Relaxed structures: GaAs/In0.3125Al0.25Ga0.4375As0.0625P0.9375 on GaAs(001)

Each layer is strained to the substrate's lattice, and an alloy is one quasirandom cell.

Bulk In0.3125Al0.25Ga0.4375As0.0625P0.9375, strained in its (001) plane (4 Al, 1 As, 7 Ga, 5 In and 15 P atoms), relaxed in r2SCAN+rVV10:
32
Lattice="7.9917 0 0 0 7.9917 0 0 0 11.0744" pbc="T T T"
In 4.02 4.048 0.65
Al 7.972 4.014 0.624
Ga 4.015 7.929 0.637
Ga 7.977 7.97 0.618
P 1.997 7.979 1.911
P 1.884 3.997 1.973
P 6.001 7.889 1.999
P 6.113 4.098 2.066
In 1.961 1.985 3.463
In 6.026 1.989 3.461
In 1.964 5.998 3.476
Ga 6.04 5.998 3.468
P 4.099 5.9 4.845
P 3.994 2.1 4.938
P 7.989 1.986 5.049
P 7.897 6.005 4.955
Al 4.015 4.02 6.299
Al 7.974 4.02 6.302
In 4.009 7.973 6.302
Ga 7.972 7.965 6.3
P 1.991 4.023 7.627
P 6.001 4.007 7.652
P 1.882 7.977 7.686
P 6.104 7.987 7.708
Al 1.916 2.003 8.962
Ga 6.067 2 8.971
Ga 1.96 6.001 8.995
Ga 6.03 5.999 8.997
P 3.997 6.083 10.245
As 4.002 1.902 10.268
P 7.977 2.009 10.383
P 7.989 5.982 10.359

A superlattice of the two layers (5 Al, 25 As, 34 Ga, 9 In and 23 P atoms), relaxed in r2SCAN:
96
Lattice="7.9917 0 0 0 7.9917 0 0 0 33.5655" pbc="T T T"
Ga 4.02 4.019 0.723
Ga 7.97 4.012 0.746
Ga 4.019 7.976 0.744
Ga 7.969 7.978 0.784
As 2.005 4.019 2.123
As 2.007 7.97 2.143
As 5.989 3.999 2.17
As 5.984 7.99 2.19
Ga 2.003 2.002 3.527
Ga 5.989 2.002 3.573
Ga 2.002 5.991 3.563
Ga 5.989 5.99 3.579
As 0.011 2 4.957
As 3.985 2 4.966
As 0.004 5.992 4.972
As 3.991 5.992 4.979
Ga 0.004 0.003 6.373
Ga 3.992 0.002 6.378
Ga 0.004 3.993 6.373
Ga 3.992 3.993 6.378
As 1.997 0 7.789
As 5.994 0.001 7.784
As 1.998 3.995 7.784
As 5.993 3.994 7.778
Ga 2 2.001 9.192
Ga 5.992 2.001 9.191
Ga 1.999 5.989 9.193
Ga 5.992 5.989 9.193
As 0.001 2.008 10.589
As 3.995 2.001 10.601
As 0.002 5.982 10.596
As 3.994 5.988 10.607
Ga 0.004 0.003 11.973
Ga 3.992 0.002 12.005
Ga 0.003 3.99 12.019
Ga 3.993 3.991 12.024
As 1.98 0.012 13.397
As 6.012 0.001 13.377
As 1.996 3.984 13.445
As 5.996 3.99 13.429
Ga 6.011 1.97 14.814
Ga 1.978 6.017 14.809
Ga 6.012 6.016 14.8
Ga 1.979 1.973 14.859
As 4.02 1.898 16.208
As 7.987 5.998 16.238
As 4 6.083 16.162
As 7.965 1.989 16.285
In 4.026 4.011 17.691
Al 7.97 4.016 17.668
Ga 4.02 7.962 17.694
Ga 7.975 7.967 17.691
P 1.885 3.993 19.008
P 2.002 7.986 18.963
P 6.115 4.097 19.111
P 5.999 7.894 19.06
In 1.956 1.99 20.512
In 6.031 1.994 20.513
In 1.971 5.995 20.512
Ga 6.034 5.997 20.513
P 4.098 5.898 21.888
P 3.993 2.103 21.979
P 7.901 6.005 21.986
P 7.99 1.986 22.095
Al 4.014 4.02 23.336
Al 7.975 4.023 23.334
In 4.007 7.974 23.339
Ga 7.972 7.961 23.336
P 1.989 4.024 24.652
P 6.003 4.009 24.675
P 1.88 7.977 24.72
P 6.105 7.986 24.74
Al 1.913 2.008 25.984
Ga 6.07 2.005 25.991
Ga 1.958 5.997 26.02
Ga 6.032 5.995 26.022
As 4.002 1.907 27.278
P 3.997 6.078 27.257
P 7.976 2.021 27.405
P 7.99 5.971 27.382
In 4.017 4.047 28.735
Al 7.972 4.014 28.74
Ga 4.014 7.927 28.707
Ga 7.978 7.969 28.686
P 1.996 7.977 29.967
P 1.896 3.999 30.08
P 6.001 7.888 30.054
P 6.095 4.102 30.169
In 1.983 1.962 31.535
In 6.009 1.969 31.526
Ga 6.023 6.023 31.545
In 1.974 6.021 31.555
P 4.097 6.007 32.95
P 4 1.992 33.041
P 7.893 6.019 33.004
P 7.988 1.978 33.077
